IrCu5 (R32)

IrCu5 was built from RhCu5 (R32; itself a constructed crystal) by replacing Rh by Ir.

The geometry is from r2SCAN (our DFT code, 500 eV cutoff) under symmetry constraints. Values from PBEsol (our DFT code) follow a separate relaxation.

Computing times, on virtual CPUs of a shared AMD EPYC server
Method | k-points | One run
r2SCAN (our DFT code) | 11×11×11 | 1.8 min on 1 CPU
PBEsol (our DFT code) | 11×11×11 | 81 s on 1 CPU
TM (VASP) | 11×11×11 | not given
r2SCAN+SOC (our DFT code) | 11×11×11 | 2.2 min on 2 CPUs
HSE06 (our DFT code) | 9×9×9 | 59 s on 8 CPUs
HSE12s+SOC (our DFT code) | 9×9×9 | 8.7 min on 16 CPUs
One run is the wall time to compute the 6-atom cell from scratch, at fixed geometry with those k-points, plus any analysis of its bands, orbitals and charges, which differs between methods.

The plasma energy is the unscreened one, from the bands' slopes on the Fermi surface, which was sampled on a fine grid of its own, and not on the k-mesh. It is not the plasmon's energy, which is shifted by transitions between bands. Among metals that have been measured, Drude fits to optical data mostly come within 10% of such values for simple and noble metals. They are up to about 40% lower for transition metals and their compounds, and lower still for strongly correlated ones. The mean over directions is a root mean square. Spin-orbit coupling can matter with Ir: in tests on metals with 5d elements, it lowered the plasma energy by 5% typically and 17% at most. The resistivity is only the part that phonons cause in a perfect, ordered crystal, by the Boltzmann equation with harmonic phonons and no thermal expansion. In tests, half of 74 compounds measured 1.1 to 2 times r2SCAN's value, or 1.2 to 2.1 times PBEsol's, in part from their defects. A quarter measured more, carbides often several times as much, and a few about a third less than was computed. Spin-orbit coupling is left out, and can matter with Ir: in tests with Ta, W, Re, Ir and Pt, leaving it out put the resistivity 4 to 36% low. The mean over directions is the inverse of the mean conductivity, and is near a polycrystal's value.

The crystal is trigonal (R32). Its primitive cell in fractional coordinates:
a, b, c = 4.943, 4.943, 4.943 Å; α, β, γ = 53.51°, 53.51°, 53.51°
Cu 0.3333 0.3333 0.3333
Cu 0.6667 0.6667 0.6667
Cu 0.8332 0.1668 0.5
Cu 0.5 0.8332 0.1668
Cu 0.1668 0.5 0.8332
Ir 0 0 0

At 0 K, r2SCAN finds no imaginary vibration in a supercell of 384 atoms. In r2SCAN it is unstable against its elements.

Property | r2SCAN | PBEsol
Formation energy (eV/atom) | 0.074 | 0.091
Volume per atom (Å³) | 12.08 | 11.93
Resistivity from phonons at 300 K (mean over directions), in μΩ cm | 9.13 | 9.37
Drude plasma energy (mean over directions), in eV | 4.18 | 4.07

It has no band gap in r2SCAN, and the states at the Fermi level are mainly Ir d and Cu d. It has none in HSE06 or HSE12s+SOC either.